Relaxed point defects in MgMoO4 (P2/c)

Each is one defect in a periodic cell, named by the atoms that it adds and removes. Nearby atoms may have rearranged, and its site needn't be the most stable one. Unless it was free, the lattice is the bulk crystal's, which may come from another functional.

F in place of one O atom (FMg16Mo16O63, charge -1), loosely relaxed in r2SCAN:
96
Lattice="9.3801 -5.7002 0.0075 -9.3801 -5.7002 -0.0075 0.0024 -5.7002 -9.7688" pbc="T T T"
O -3.37 -14.868 -9.474
O 1.321 -14.873 -9.525
O -3.354 -9.163 -9.483
O 1.338 -9.17 -9.436
O -3.556 -12.1 -9.302
O 1.146 -12.12 -9.262
O 5.843 -12.096 -9.288
O 1.134 -6.381 -9.28
Mg 0.008 -16.075 -8.554
Mo -2.354 -13.181 -8.552
Mo 2.401 -13.234 -8.564
Mg -4.703 -10.4 -8.581
Mo -2.34 -7.478 -8.55
Mg 0.018 -10.442 -8.546
Mg 4.681 -10.414 -8.526
Mo 2.331 -7.47 -8.541
O -5.841 -12.085 -7.824
O -1.148 -12.104 -7.807
O 3.559 -12.081 -7.798
O -1.137 -6.393 -7.807
O -5.995 -9.127 -7.729
O -1.33 -14.864 -7.625
O -1.319 -9.168 -7.63
O 3.364 -9.151 -7.61
O 1.336 -13.697 -7.024
O -3.357 -7.939 -7.036
O 1.327 -7.929 -7.02
O 6.015 -7.944 -7.026
O -3.54 -10.708 -6.878
F 1.08 -5.032 -6.891
O 1.144 -10.71 -6.838
O 5.841 -10.711 -6.839
Mg 0.018 -12.434 -6.123
Mo -2.346 -9.633 -6.121
Mo 2.347 -9.631 -6.103
Mo 7.044 -9.627 -6.093
Mg -4.685 -6.683 -6.118
Mg -0.004 -6.702 -6.1
Mg 4.687 -6.694 -6.12
Mo -6.865 -9.423 -6
O -5.803 -10.724 -5.43
O -1.152 -10.718 -5.38
O 3.548 -10.712 -5.358
O -1.125 -5.008 -5.364
O -5.985 -7.955 -5.162
O -1.323 -7.948 -5.184
O 3.368 -7.938 -5.186
O 8.05 -7.946 -5.175
O -3.363 -9.173 -4.601
O 6.019 -9.173 -4.582
O 1.322 -9.147 -4.602
O -8.023 -9.114 -4.507
O 1.102 -12.078 -4.417
O -3.532 -6.398 -4.415
O 1.159 -6.373 -4.431
O 5.829 -6.397 -4.412
Mg -4.699 -10.393 -3.66
Mg -0.005 -10.404 -3.691
Mg 4.686 -10.42 -3.657
Mo -2.333 -7.48 -3.666
Mo 2.354 -7.465 -3.679
Mo 7.027 -7.478 -3.662
Mg 0.024 -4.695 -3.663
Mo -7.127 -7.456 -3.573
O -1.161 -12.091 -2.924
O -5.817 -6.409 -2.939
O -1.128 -6.404 -2.919
O 3.551 -6.375 -2.932
O 3.359 -9.157 -2.772
O -1.331 -9.171 -2.746
O -6.029 -9.146 -2.691
O -1.326 -3.467 -2.74
O -3.359 -7.944 -2.153
O 1.33 -7.935 -2.173
O 6.016 -7.942 -2.147
O 1.282 -2.207 -2.065
O 1.133 -10.727 -1.998
O -3.54 -5.012 -1.969
O 5.824 -5.008 -1.96
O 1.143 -4.997 -1.946
Mo 2.33 -9.634 -1.26
Mo -2.353 -9.62 -1.226
Mg -4.701 -6.709 -1.236
Mg 0.022 -6.709 -1.195
Mg 4.698 -6.697 -1.228
Mo -2.337 -3.932 -1.225
Mo 2.354 -3.938 -1.182
Mg -0.042 -0.955 -1.199
O -1.147 -10.702 -0.475
O -5.839 -5.009 -0.515
O -1.141 -5.014 -0.476
O 3.554 -5.028 -0.463
O -1.338 -7.944 -0.301
O 3.369 -7.935 -0.343
O -1.329 -2.238 -0.299
O 3.355 -2.244 -0.283

F in place of one O atom (FMg16Mo16O63, atomic moments summing to 0.9 μB), loosely relaxed in r2SCAN:
96
Lattice="9.3801 -5.7002 0.0075 -9.3801 -5.7002 -0.0075 0.0024 -5.7002 -9.7688" pbc="T T T"
O -3.369 -14.865 -9.479
O 1.318 -14.872 -9.521
O -3.355 -9.166 -9.488
O 1.341 -9.176 -9.448
O -3.554 -12.1 -9.304
O 1.156 -12.132 -9.271
O 5.842 -12.1 -9.285
O 1.139 -6.382 -9.284
Mo -2.352 -13.174 -8.553
Mo 2.396 -13.218 -8.551
Mg -4.699 -10.403 -8.58
Mg 0.008 -16.072 -8.549
Mg 0.01 -10.424 -8.547
Mg 4.694 -10.406 -8.529
Mo -2.336 -7.477 -8.547
Mo 2.332 -7.469 -8.542
O -5.843 -12.093 -7.82
O -1.148 -12.099 -7.812
O 3.555 -12.093 -7.795
O -1.136 -6.392 -7.805
O -6.005 -9.145 -7.738
O -1.328 -14.861 -7.623
O -1.325 -9.167 -7.627
O 3.366 -9.159 -7.61
O 1.335 -13.688 -7.03
O -3.355 -7.939 -7.034
O 1.327 -7.931 -7.03
O 6.019 -7.943 -7.031
O -3.541 -10.712 -6.873
F 1.089 -5.028 -6.887
O 1.148 -10.711 -6.845
O 5.845 -10.71 -6.842
Mg 0.007 -12.424 -6.127
Mo -2.351 -9.635 -6.118
Mo 2.35 -9.632 -6.105
Mo 7.045 -9.628 -6.096
Mg -4.669 -6.681 -6.113
Mg -0.005 -6.706 -6.1
Mg 4.691 -6.706 -6.115
Mo -6.861 -9.434 -5.999
O -5.804 -10.72 -5.414
O -1.15 -10.713 -5.376
O 3.546 -10.714 -5.358
O -1.129 -5.005 -5.364
O -5.987 -7.945 -5.174
O -1.326 -7.946 -5.176
O 3.365 -7.938 -5.183
O 8.052 -7.94 -5.175
O -3.366 -9.172 -4.601
O 6.023 -9.171 -4.589
O 1.327 -9.149 -4.602
O -8.046 -9.106 -4.515
O 1.123 -12.077 -4.419
O -3.534 -6.395 -4.41
O 1.161 -6.369 -4.43
O 5.835 -6.399 -4.409
Mg -4.688 -10.401 -3.654
Mg -0.009 -10.386 -3.685
Mg 4.687 -10.411 -3.659
Mo -2.336 -7.477 -3.665
Mo 2.348 -7.462 -3.678
Mo 7.035 -7.475 -3.661
Mg 0.016 -4.693 -3.661
Mo -7.136 -7.467 -3.591
O -1.153 -12.089 -2.924
O -5.84 -6.42 -2.944
O -1.135 -6.402 -2.918
O 3.55 -6.384 -2.928
O 3.356 -9.162 -2.758
O -6.033 -9.155 -2.702
O -1.335 -9.168 -2.738
O -1.325 -3.463 -2.738
O -3.362 -7.945 -2.154
O 1.327 -7.932 -2.174
O 6.022 -7.943 -2.15
O 1.29 -2.194 -2.087
O 1.133 -10.715 -1.994
O -3.542 -5.013 -1.972
O 5.831 -5.01 -1.956
O 1.15 -4.993 -1.947
Mo -2.354 -9.623 -1.223
Mo 2.335 -9.634 -1.247
Mg -4.7 -6.716 -1.239
Mg 0.014 -6.709 -1.203
Mg 4.7 -6.712 -1.225
Mo -2.341 -3.935 -1.226
Mo 2.369 -3.949 -1.18
Mg -0.045 -0.953 -1.194
O -1.151 -10.698 -0.47
O -5.845 -5.017 -0.517
O -1.141 -5.012 -0.479
O 3.556 -5.04 -0.456
O -1.339 -7.94 -0.298
O 3.357 -7.935 -0.332
O -1.328 -2.238 -0.294
O 3.351 -2.248 -0.291

F in place of one O atom (FMg40Mo40O159, charge +1), loosely relaxed in r2SCAN:
240
Lattice="-14.0689 0 -4.8957 -4.6937 0 14.6495 -9.3813 11.4004 4.8769" pbc="T T T"
Mg -14.138 0.923 -3.647
O -15.397 2.231 -2.746
O -12.933 0.698 -1.977
O -8.241 0.694 -1.963
Mo -16.419 1.77 -1.231
Mo -11.741 1.764 -1.214
Mg -14.089 4.72 -1.22
O -15.214 0.691 -0.491
O -10.525 0.697 -0.497
O -5.834 0.694 -0.484
O -15.212 6.398 -0.488
O -15.401 3.464 -0.304
O -10.717 3.464 -0.316
O -20.091 9.172 -0.309
O -12.748 2.23 0.28
O -8.054 2.241 0.287
O -17.434 7.942 0.273
O -17.618 5.012 0.463
O -12.923 5.006 0.467
O -22.309 10.715 0.461
Mg -14.072 0.985 1.209
Mg -9.371 0.999 1.213
Mg -4.69 1.002 1.218
Mo -16.421 3.933 1.204
Mo -11.717 3.937 1.213
Mo -7.03 3.929 1.22
Mg -18.765 6.712 1.203
Mg -14.069 6.712 1.21
Mo -21.109 9.633 1.205
Mo -16.415 9.632 1.207
O -15.215 5.006 1.947
O -19.909 10.714 1.948
O -10.519 5.014 1.952
O -5.828 5.006 1.959
O -15.393 2.23 2.136
O -10.707 2.239 2.126
O -6.019 2.237 2.142
O -20.093 7.945 2.129
O -15.4 7.942 2.132
O -10.705 7.944 2.142
O -17.428 3.461 2.724
O -12.736 3.465 2.717
O -8.049 3.463 2.729
O -3.354 3.462 2.734
O -22.124 9.168 2.717
O -17.431 9.163 2.718
O -12.736 9.167 2.725
O -12.92 0.691 2.905
O -8.234 0.691 2.913
O -3.547 0.692 2.92
O -17.618 6.397 2.899
O -12.925 6.397 2.905
O -8.236 6.399 2.915
Mo -16.402 1.767 3.636
Mo -11.714 1.77 3.643
Mg -18.78 4.703 3.62
Mg -14.057 4.715 3.637
Mo -21.109 7.471 3.641
Mo -16.416 7.473 3.644
Mg -18.757 10.388 3.645
Mg -14.073 10.396 3.649
Mo -7.034 1.77 3.658
Mg -9.378 4.698 3.655
Mg -4.691 4.694 3.658
Mo -11.72 7.472 3.651
Mo -7.035 7.474 3.658
Mg -23.459 10.38 3.656
O -15.204 0.692 4.385
O -10.519 0.691 4.391
O -5.835 0.69 4.401
O -19.907 6.395 4.385
O -15.218 6.392 4.393
O -10.525 6.392 4.396
O -5.834 6.398 4.399
O -15.404 3.485 4.553
O -10.713 3.462 4.577
O -6.021 3.462 4.584
O -20.089 9.161 4.573
O -15.401 9.16 4.577
O -10.713 9.159 4.585
O -12.735 2.229 5.156
O -8.052 2.235 5.171
O -3.361 2.237 5.181
O -17.403 2.25 5.186
O -22.122 7.938 5.156
O -17.432 7.939 5.159
O -12.742 7.935 5.167
O -8.052 7.944 5.17
O -17.63 5.047 5.323
O -22.305 10.704 5.343
O -17.618 10.703 5.348
O -12.933 5.001 5.351
O -8.242 5.006 5.354
O -12.931 10.703 5.353
Mg -13.978 0.908 6.039
Mo -16.448 3.954 6.023
Mg -9.378 1.001 6.098
Mg -4.696 1.002 6.1
Mo -11.731 3.921 6.092
Mo -7.042 3.928 6.094
Mg -18.77 6.722 6.089
Mg -14.068 6.699 6.089
Mg -9.381 6.702 6.094
Mo -21.103 9.626 6.087
Mo -16.417 9.625 6.091
Mo -11.742 9.616 6.097
O -19.895 5.003 6.826
O -15.225 4.958 6.83
O -10.533 4.997 6.839
O -5.842 5.013 6.831
O -24.594 10.704 6.825
O -19.903 10.707 6.829
O -15.216 10.7 6.836
O -10.536 10.686 6.853
O -15.309 2.149 6.958
O -10.724 2.228 7.023
O -6.02 2.239 7.028
O -20.089 7.937 7.014
O -15.401 7.922 7.02
O -10.716 7.926 7.024
O -17.386 3.447 7.604
O -12.759 3.455 7.607
O -8.052 3.461 7.613
O -22.115 9.152 7.6
O -17.43 9.15 7.605
O -12.752 9.152 7.609
O -17.582 0.742 7.81
O -12.934 0.675 7.802
O -8.237 0.693 7.8
O -3.545 0.696 7.808
O -22.304 6.384 7.781
O -17.613 6.379 7.788
O -12.935 6.385 7.795
O -8.241 6.394 7.796
Mo -16.298 1.814 8.393
Mo -11.735 1.766 8.54
Mo -7.035 1.771 8.54
Mg -18.762 4.698 8.525
Mg -14.075 4.701 8.541
Mg -9.384 4.692 8.54
Mo -21.103 7.459 8.526
Mo -16.415 7.462 8.533
Mo -11.728 7.463 8.535
Mg -23.444 10.376 8.511
Mg -18.753 10.392 8.527
Mg -14.076 10.392 8.539
O -15.244 0.735 9.301
O -10.531 0.695 9.284
O -5.83 0.696 9.285
O -19.895 6.384 9.269
O -15.221 6.371 9.279
O -10.53 6.386 9.283
O -15.492 3.405 9.466
O -20.079 3.456 9.46
O -10.725 3.46 9.464
O -6.015 3.463 9.469
O -20.073 9.148 9.457
O -15.399 9.15 9.464
O -24.777 9.166 9.454
O -10.715 9.154 9.466
O -12.763 2.237 10.047
O -22.112 7.922 10.04
O -17.428 7.921 10.049
F -17.563 2.166 10.093
O -8.047 2.239 10.057
O -12.742 7.938 10.051
O -17.608 4.949 10.239
O -22.302 5 10.227
O -12.946 4.998 10.238
O -8.237 5.006 10.239
O -22.29 10.675 10.205
O -17.616 10.699 10.231
O -12.929 10.707 10.238
Mg -14.068 0.998 10.998
Mg -9.383 1.009 10.982
Mg -4.694 1.005 10.983
Mo -21.102 3.925 10.972
Mo -11.732 3.928 10.981
Mo -7.036 3.929 10.98
Mg -23.451 6.702 10.972
Mg -18.762 6.697 10.976
Mg -14.062 6.727 10.974
Mg -9.382 6.704 10.979
Mo -21.082 9.608 10.966
Mo -16.413 9.626 10.977
Mo -11.73 9.627 10.978
Mo -16.387 3.953 11.055
O -19.899 5.005 11.714
O -10.534 5.006 11.722
O -15.207 5.05 11.736
O -24.583 10.703 11.72
O -19.901 10.701 11.713
O -15.214 10.705 11.721
O -10.724 2.239 11.905
O -6.01 2.239 11.916
O -15.447 2.251 11.867
O -24.779 7.942 11.899
O -20.086 7.932 11.898
O -15.399 7.94 11.909
O -10.711 7.938 11.91
O -17.443 3.484 12.502
O -12.756 3.462 12.493
O -8.046 3.462 12.497
O -22.113 9.15 12.477
O -17.431 9.16 12.49
O -12.742 9.163 12.494
O -8.238 0.695 12.68
O -22.305 6.389 12.671
O -17.611 6.391 12.673
O -12.927 6.396 12.68
Mo -11.729 1.772 13.427
Mo -7.037 1.769 13.425
Mg -14.052 4.708 13.448
Mg -9.382 4.693 13.423
Mo -21.111 7.47 13.415
Mo -16.417 7.476 13.424
Mo -11.724 7.473 13.424
Mg -23.433 10.362 13.41
Mg -18.758 10.396 13.419
Mg -14.071 10.395 13.427
O -5.839 0.681 14.167
O -15.214 6.398 14.167
O -10.524 6.395 14.166
O -10.716 3.463 14.348
O -20.095 9.167 14.342
O -15.4 9.166 14.35
O -8.047 2.234 14.94
O -17.433 7.942 14.933
O -12.739 7.946 14.938
O -12.923 5.015 15.131
O -22.318 10.707 15.115
O -17.616 10.711 15.12
O -12.919 10.72 15.131
Mg -14.068 6.716 15.864
Mo -16.414 9.635 15.863
Mo -11.721 9.629 15.864
O -19.911 10.711 16.599
O -15.207 10.713 16.605
O -12.741 9.174 17.378
Mg -14.077 10.392 18.31

F in place of one O atom (FMg16Mo16O63, charge +1), loosely relaxed in HSE06:
96
Lattice="9.3801 -5.7002 0.0075 -9.3801 -5.7002 -0.0075 0.0024 -5.7002 -9.7688" pbc="T T T"
O -3.34 -14.853 -9.498
O -3.368 -9.159 -9.49
O 1.342 -9.164 -9.485
F 1.203 -14.93 -9.442
O 1.168 -12.153 -9.269
O -3.53 -12.105 -9.282
O 5.823 -12.118 -9.274
O 1.149 -6.399 -9.283
Mo -2.331 -13.17 -8.556
Mg 4.713 -10.353 -8.552
Mo -2.364 -7.489 -8.553
Mo 2.339 -7.469 -8.551
Mg -0.073 -16.163 -8.52
Mo 2.377 -13.142 -8.469
Mg -4.685 -10.384 -8.534
Mg -0.006 -10.375 -8.543
O -5.851 -12.101 -7.83
O -1.143 -12.102 -7.821
O 3.548 -12.054 -7.798
O -1.174 -6.421 -7.812
O -1.33 -14.857 -7.613
O -1.347 -9.161 -7.611
O 3.358 -9.154 -7.606
O -6.068 -9.138 -7.649
O 1.334 -13.61 -7.025
O -3.366 -7.954 -7.049
O 1.338 -7.936 -7.046
O 6.039 -7.938 -7.048
O -3.539 -10.698 -6.835
O 1.164 -10.684 -6.83
O 5.85 -10.687 -6.831
O 1.145 -4.979 -6.843
Mg -0.019 -12.395 -6.085
Mo -7.054 -9.622 -6.098
Mo -2.343 -9.631 -6.107
Mo 2.363 -9.619 -6.114
Mo 7.042 -9.615 -6.104
Mg -4.663 -6.722 -6.096
Mg -0.021 -6.724 -6.119
Mg 4.711 -6.709 -6.118
O -5.852 -10.683 -5.389
O -1.149 -10.694 -5.373
O 3.545 -10.684 -5.372
O -1.153 -4.989 -5.378
O -1.323 -7.954 -5.168
O -6.032 -7.936 -5.178
O 3.344 -7.908 -5.192
O 8.04 -7.935 -5.153
O -8.048 -9.158 -4.611
O -3.343 -9.161 -4.606
O 6.033 -9.154 -4.601
O 1.362 -9.14 -4.581
O 1.168 -12.096 -4.378
O -3.513 -6.422 -4.408
O 1.146 -6.36 -4.416
O 5.838 -6.404 -4.386
Mg 4.785 -10.466 -3.708
Mg -4.68 -10.38 -3.671
Mg 0.001 -10.382 -3.666
Mo -7.024 -7.473 -3.661
Mo -2.321 -7.492 -3.665
Mo 7.027 -7.473 -3.652
Mo 2.317 -7.446 -3.728
Mg -0.02 -4.664 -3.656
O -1.154 -12.108 -2.931
O -5.827 -6.412 -2.927
O -1.136 -6.416 -2.936
O 3.526 -6.448 -2.938
O 3.434 -9.247 -2.782
O -6.03 -9.168 -2.734
O -1.323 -9.162 -2.726
O -1.352 -3.459 -2.719
O 1.388 -7.955 -2.162
O -3.336 -7.95 -2.171
O 6.012 -7.942 -2.151
O 1.342 -2.235 -2.16
O 1.155 -4.996 -1.951
O 1.191 -10.643 -1.935
O -3.54 -5.007 -1.944
O 5.844 -4.99 -1.948
Mo 2.46 -9.583 -1.357
Mo -2.342 -9.628 -1.227
Mg -4.666 -6.75 -1.221
Mg 0.007 -6.712 -1.222
Mg 4.68 -6.711 -1.214
Mo -2.349 -3.928 -1.218
Mo 2.345 -3.927 -1.219
Mg -0.008 -1.025 -1.22
O -1.159 -10.705 -0.494
O -1.154 -4.991 -0.489
O 3.532 -5.005 -0.487
O -5.87 -4.946 -0.476
O 3.26 -7.998 -0.275
O -1.325 -7.941 -0.288
O -1.353 -2.245 -0.28
O 3.349 -2.238 -0.281

F in place of one O atom (FMg16Mo16O63, atomic moments summing to 0.9 μB), loosely relaxed in HSE06:
96
Lattice="9.3801 -5.7002 0.0075 -9.3801 -5.7002 -0.0075 0.0024 -5.7002 -9.7688" pbc="T T T"
O -3.349 -14.85 -9.489
O -3.339 -9.154 -9.494
O 1.342 -9.176 -9.489
F 1.221 -14.971 -9.319
O 1.158 -12.166 -9.263
O -3.507 -12.108 -9.278
O 5.83 -12.12 -9.279
O 1.144 -6.408 -9.278
Mo -2.324 -13.172 -8.551
Mg -4.737 -10.371 -8.606
Mg 4.707 -10.364 -8.552
Mo -2.356 -7.489 -8.558
Mo 2.344 -7.472 -8.558
Mg -0.073 -16.177 -8.505
Mo 2.381 -13.158 -8.471
Mg 0.001 -10.383 -8.541
O -5.848 -12.114 -7.824
O -1.138 -12.104 -7.812
O 3.549 -12.06 -7.797
O -1.167 -6.427 -7.799
O -1.331 -14.866 -7.61
O -1.345 -9.16 -7.609
O 3.358 -9.162 -7.622
O -6.058 -9.137 -7.624
O -3.364 -7.944 -7.051
O 1.336 -7.948 -7.062
O 1.344 -13.616 -6.998
O 6.044 -7.938 -7.042
O -3.549 -10.68 -6.856
O 1.161 -10.691 -6.84
O 5.851 -10.69 -6.835
O 1.148 -4.998 -6.827
Mg -0.009 -12.395 -6.085
Mo -7.057 -9.628 -6.096
Mo -2.357 -9.625 -6.11
Mo 2.361 -9.622 -6.12
Mo 7.041 -9.622 -6.1
Mg -4.671 -6.722 -6.088
Mg -0.005 -6.749 -6.099
Mg 4.71 -6.706 -6.128
O -5.846 -10.682 -5.385
O -1.162 -10.687 -5.375
O 3.544 -10.69 -5.383
O -1.153 -4.994 -5.374
O -6.029 -7.941 -5.169
O -1.347 -7.947 -5.163
O 3.354 -7.919 -5.221
O 8.048 -7.936 -5.161
O -8.05 -9.165 -4.602
O -3.361 -9.157 -4.604
O 6.038 -9.153 -4.601
O 1.352 -9.146 -4.616
O 1.159 -12.099 -4.382
O -3.528 -6.404 -4.398
O 1.166 -6.394 -4.412
O 5.847 -6.404 -4.401
Mg -4.687 -10.384 -3.669
Mg 0.009 -10.36 -3.658
Mg 4.739 -10.411 -3.681
Mo -7.03 -7.473 -3.662
Mo -2.346 -7.479 -3.652
Mo 2.365 -7.469 -3.711
Mo 7.036 -7.469 -3.66
Mg -0.005 -4.69 -3.661
O -1.159 -12.098 -2.939
O -5.84 -6.406 -2.95
O -1.144 -6.415 -2.933
O 3.556 -6.421 -2.941
O 3.422 -9.185 -2.832
O -6.03 -9.169 -2.733
O -1.348 -9.155 -2.725
O -1.321 -3.446 -2.73
O -3.359 -7.92 -2.152
O 1.369 -7.947 -2.198
O 6.033 -7.933 -2.153
O 1.344 -2.241 -2.156
O -3.485 -4.988 -1.973
O 1.161 -5.004 -1.951
O 1.113 -10.675 -1.925
O 5.836 -4.985 -1.946
Mo 2.39 -9.596 -1.364
Mo -2.355 -9.619 -1.22
Mg -4.722 -6.653 -1.199
Mg 0.016 -6.722 -1.226
Mg 4.671 -6.736 -1.217
Mo -2.32 -3.917 -1.227
Mo 2.35 -3.933 -1.219
Mg 0.015 -0.991 -1.237
O -1.183 -10.696 -0.479
O -5.788 -4.999 -0.515
O -1.133 -4.985 -0.488
O 3.534 -5.014 -0.486
O -1.319 -7.943 -0.284
O 3.347 -2.251 -0.286
O -1.33 -2.223 -0.283
O 3.262 -7.998 -0.246

F in place of one O atom (FMg16Mo16O63, charge -1), relaxed in HSE06:
96
Lattice="9.3801 -5.7002 0.0075 -9.3801 -5.7002 -0.0075 0.0024 -5.7002 -9.7688" pbc="T T T"
O -3.353 -14.862 -9.48
O -3.343 -9.16 -9.484
O 1.345 -9.18 -9.479
F 1.222 -14.951 -9.351
O -3.511 -12.112 -9.273
O 5.838 -12.139 -9.297
O 1.146 -6.414 -9.258
O 1.14 -12.164 -9.24
Mg -4.744 -10.372 -8.59
Mo -2.352 -7.498 -8.561
Mo 2.348 -7.479 -8.55
Mg -0.054 -16.164 -8.509
Mo -2.33 -13.178 -8.54
Mg 0.046 -10.443 -8.533
Mg 4.705 -10.384 -8.548
Mo 2.434 -13.173 -8.431
O -5.843 -12.108 -7.827
O -1.155 -12.113 -7.786
O 3.604 -12.044 -7.796
O -1.169 -6.426 -7.808
O -1.329 -14.867 -7.603
O -1.328 -9.178 -7.607
O 3.375 -9.162 -7.623
O -6.056 -9.132 -7.607
O 1.338 -7.954 -7.06
O 1.348 -13.632 -6.953
O -3.35 -7.948 -7.047
O 6.036 -7.941 -7.029
O -3.533 -10.684 -6.848
O 1.176 -10.684 -6.809
O 5.86 -10.693 -6.832
O 1.119 -5.007 -6.83
Mg 0.015 -12.402 -6.074
Mo -7.092 -9.62 -6.082
Mo -2.335 -9.633 -6.103
Mo 2.399 -9.62 -6.112
Mo 7.041 -9.619 -6.093
Mg -4.672 -6.733 -6.082
Mg -0.001 -6.739 -6.116
Mg 4.697 -6.696 -6.116
O -5.849 -10.672 -5.393
O -1.143 -10.685 -5.351
O 3.572 -10.699 -5.365
O -1.161 -4.994 -5.361
O -1.332 -7.945 -5.159
O 3.36 -7.926 -5.241
O 8.052 -7.936 -5.153
O -6.021 -7.947 -5.138
O -8.064 -9.159 -4.571
O -3.348 -9.168 -4.598
O 6.04 -9.158 -4.589
O 1.37 -9.136 -4.612
O 1.164 -12.095 -4.359
O -3.514 -6.415 -4.393
O 1.127 -6.358 -4.426
O 5.861 -6.407 -4.399
Mg -4.711 -10.406 -3.674
Mg 4.755 -10.432 -3.678
Mo 2.314 -7.452 -3.743
Mg -0.004 -4.698 -3.65
Mg 0.058 -10.358 -3.612
Mo -7.025 -7.477 -3.645
Mo -2.333 -7.492 -3.643
Mo 7.043 -7.47 -3.649
O -1.151 -12.104 -2.922
O -5.827 -6.411 -2.94
O -1.139 -6.432 -2.908
O 3.559 -6.425 -2.948
O 3.459 -9.189 -2.808
O -6.024 -9.171 -2.717
O -1.342 -9.163 -2.718
O -1.322 -3.459 -2.723
O 1.353 -7.978 -2.235
O -3.357 -7.927 -2.148
O 6.035 -7.936 -2.147
O 1.349 -2.249 -2.134
O -3.488 -4.993 -1.961
O 1.13 -10.67 -1.871
O 1.158 -5.007 -1.947
O 5.84 -4.984 -1.949
Mo 2.448 -9.54 -1.36
Mo -2.356 -9.623 -1.215
Mg -4.728 -6.676 -1.192
Mg 0.066 -6.746 -1.179
Mg 4.639 -6.742 -1.242
Mo -2.316 -3.922 -1.216
Mo 2.349 -3.941 -1.209
Mg 0.044 -0.971 -1.224
O -1.188 -10.699 -0.467
O -5.791 -5.022 -0.515
O -1.139 -4.99 -0.476
O 3.542 -5.017 -0.484
O 3.229 -8.009 -0.288
O -1.328 -7.947 -0.276
O 3.353 -2.265 -0.28
O -1.323 -2.231 -0.284
